Relaxed structures: P42/mnm MnF2(100) on P21/c Pb2O3(10-1)

3 cells of MnF2(100) on 1 of Pb2O3(10-1), with [01-1] along [010]; the film is strained by +4.5% and −3.6% in the plane and −0.5% along its normal. The learned potential PET-MAD placed the film on the substrate, for up to three pairs of terminations. DFT then relaxed up to 6 Å on each side of the interface, with the rest of the substrate held and the rest of the film rigid, and the same atoms of each slab alone.

The interface (48 F, 24 Mn, 42 O and 28 Pb atoms), relaxed in r2SCAN+rVV10:
142
Lattice="5.6587 0 0 0 8.4903 0 0 0 56" pbc="T T F"
O 2.231 5.737 7.494
O 4.984 4.028 7.719
O 2.038 2.291 8.043
Pb 4.127 1.865 8.439
Pb 4.07 5.79 8.511
Pb 1.277 4.136 8.614
Pb 1.31 7.993 8.591
O 3.527 7.78 9.115
O 0.301 6.036 9.508
O 3.042 4.652 10.01
O 0.344 3.166 10.404
O 3.415 1.761 10.76
O 0.763 0.101 10.881
Pb 4.247 8.078 11.465
Pb 4.229 3.64 11.57
Pb 1.449 1.859 11.831
Pb 1.471 5.864 11.916
O 4.933 5.425 12.421
O 2.313 3.706 12.608
O 5.278 2.354 13.027
O 2.448 0.835 13.576
O 5.142 7.973 13.995
O 2.111 6.283 14.242
Pb 4.269 1.357 14.725
Pb 4.3 5.807 14.698
Pb 1.359 3.631 15.111
Pb 1.39 8.081 15.084
O 3.547 3.155 15.567
O 0.516 1.465 15.814
O 3.211 0.113 16.233
O 0.381 7.084 16.783
O 3.346 5.732 17.201
O 0.718 4.042 17.448
Pb 4.188 3.566 17.904
Pb 4.219 7.606 17.931
Pb 1.47 1.39 18.317
Pb 1.439 5.84 18.29
O 4.94 0.914 18.773
O 2.313 7.714 19.021
O 5.278 6.362 19.439
O 2.448 4.843 19.989
O 5.142 3.491 20.407
O 2.111 1.801 20.654
Pb 4.3 1.325 21.11
Pb 4.269 5.365 21.137
Pb 1.39 3.599 21.497
Pb 1.359 7.639 21.524
O 3.547 7.163 21.98
O 0.516 5.473 22.227
O 3.211 4.121 22.645
O 0.381 2.602 23.195
O 3.346 1.25 23.613
O 0.71 8.015 23.94
Pb 4.223 3.172 24.352
Pb 4.178 7.558 24.363
Pb 1.435 1.363 24.69
Pb 1.449 5.439 24.657
O 4.96 4.963 25.146
O 2.289 3.229 25.427
O 5.246 1.895 25.844
O 2.297 0.521 26.618
O 1.794 5.765 26.965
O 4.867 7.641 26.997
Pb 4.16 1.156 27.617
Pb 1.228 3.413 27.63
Pb 3.954 5.632 27.934
Pb 1.183 7.646 27.924
O 3.429 3.021 28.346
O 0.293 0.929 28.867
O 2.586 6.867 29.292
F 5.522 6.731 29.749
F 3.371 0.889 29.873
F 1.463 4.09 29.937
Mn 3.221 2.965 30.464
Mn 5.215 0.284 30.7
Mn 1.631 6.002 30.799
F 4.979 2.29 31.498
F 3.338 4.929 31.485
F 1.187 7.891 31.691
F 2.173 2.208 32.088
F 0.465 5.153 32.245
F 4.091 7.858 32.17
Mn 0.502 3.118 33.011
Mn 2.397 0.288 33.081
Mn 4.311 5.911 33.062
F 0.669 1.179 33.977
F 4.487 3.984 33.992
F 2.579 6.784 33.97
F 1.648 3.959 34.538
F 3.519 1.146 34.557
F 5.403 6.807 34.57
Mn 5.225 0.269 35.472
Mn 3.338 3.099 35.472
Mn 1.452 5.93 35.472
F 5.021 2.239 36.416
F 3.135 5.069 36.416
F 1.249 7.899 36.416
F 2.192 2.239 36.935
F 0.306 5.069 36.935
F 4.078 7.899 36.935
Mn 2.395 0.269 37.879
Mn 0.509 3.099 37.879
Mn 4.282 5.93 37.879
F 0.713 1.13 38.822
F 4.485 3.96 38.822
F 2.599 6.79 38.822
F 3.542 1.13 39.342
F 1.656 3.96 39.342
F 5.428 6.79 39.342
Mn 5.225 0.269 40.285
Mn 3.338 3.099 40.285
Mn 1.452 5.93 40.285
F 5.021 2.239 41.229
F 3.135 5.069 41.229
F 1.249 7.899 41.229
F 2.192 2.239 41.748
F 0.306 5.069 41.748
F 4.078 7.899 41.748
Mn 2.395 0.269 42.692
Mn 0.509 3.099 42.692
Mn 4.282 5.93 42.692
F 0.713 1.13 43.636
F 4.485 3.96 43.636
F 2.599 6.79 43.636
F 3.542 1.13 44.155
F 1.656 3.96 44.155
F 5.428 6.79 44.155
Mn 5.225 0.269 45.099
Mn 3.338 3.099 45.099
Mn 1.452 5.93 45.099
F 5.021 2.239 46.042
F 3.135 5.069 46.042
F 1.249 7.899 46.042
F 2.192 2.239 46.561
F 0.306 5.069 46.561
F 4.078 7.899 46.561
Mn 2.395 0.269 47.505
Mn 0.509 3.099 47.505
Mn 4.282 5.93 47.505
F 0.713 1.13 48.449
F 4.485 3.96 48.449
F 2.599 6.79 48.449

The strained slab of P42/mnm MnF2(100) alone (48 F and 24 Mn atoms), relaxed in r2SCAN+rVV10:
72
Lattice="5.6587 0 0 0 8.4903 0 0 0 32" pbc="T T F"
F 3.62 1.195 6.661
F 1.735 4.025 6.658
F 5.509 6.857 6.658
Mn 5.129 0.184 7.53
Mn 3.242 3.014 7.529
Mn 1.356 5.844 7.529
F 5.006 2.244 8.459
F 3.122 5.075 8.457
F 1.233 7.903 8.461
F 2.164 2.201 9.066
F 0.276 5.031 9.064
F 4.049 7.862 9.066
Mn 2.344 0.254 9.983
Mn 0.458 3.084 9.983
Mn 4.23 5.913 9.983
F 0.655 1.148 10.918
F 4.428 3.977 10.918
F 2.542 6.808 10.918
F 3.492 1.143 11.453
F 1.605 3.973 11.454
F 5.378 6.803 11.454
Mn 5.189 0.256 12.39
Mn 3.303 3.086 12.39
Mn 1.416 5.916 12.39
F 4.985 2.226 13.334
F 3.099 5.056 13.334
F 1.213 7.886 13.334
F 2.156 2.226 13.853
F 0.27 5.056 13.853
F 4.042 7.886 13.853
Mn 2.36 0.256 14.797
Mn 0.473 3.086 14.797
Mn 4.246 5.916 14.797
F 0.677 1.116 15.74
F 4.449 3.946 15.74
F 2.563 6.776 15.74
F 3.506 1.116 16.26
F 1.62 3.946 16.26
F 5.392 6.776 16.26
Mn 5.189 0.256 17.203
Mn 3.303 3.086 17.203
Mn 1.416 5.916 17.203
F 4.985 2.226 18.147
F 3.099 5.056 18.147
F 1.213 7.886 18.147
F 2.156 2.226 18.666
F 0.27 5.056 18.666
F 4.042 7.886 18.666
Mn 2.36 0.256 19.61
Mn 0.473 3.086 19.61
Mn 4.246 5.916 19.61
F 0.677 1.116 20.553
F 4.449 3.946 20.553
F 2.563 6.776 20.553
F 3.506 1.116 21.073
F 1.62 3.946 21.073
F 5.392 6.776 21.073
Mn 5.189 0.256 22.016
Mn 3.303 3.086 22.016
Mn 1.416 5.916 22.016
F 4.985 2.226 22.96
F 3.099 5.056 22.96
F 1.213 7.886 22.96
F 2.156 2.226 23.479
F 0.27 5.056 23.479
F 4.042 7.886 23.479
Mn 2.36 0.256 24.423
Mn 0.473 3.086 24.423
Mn 4.246 5.916 24.423
F 0.677 1.116 25.367
F 4.449 3.946 25.367
F 2.563 6.776 25.367
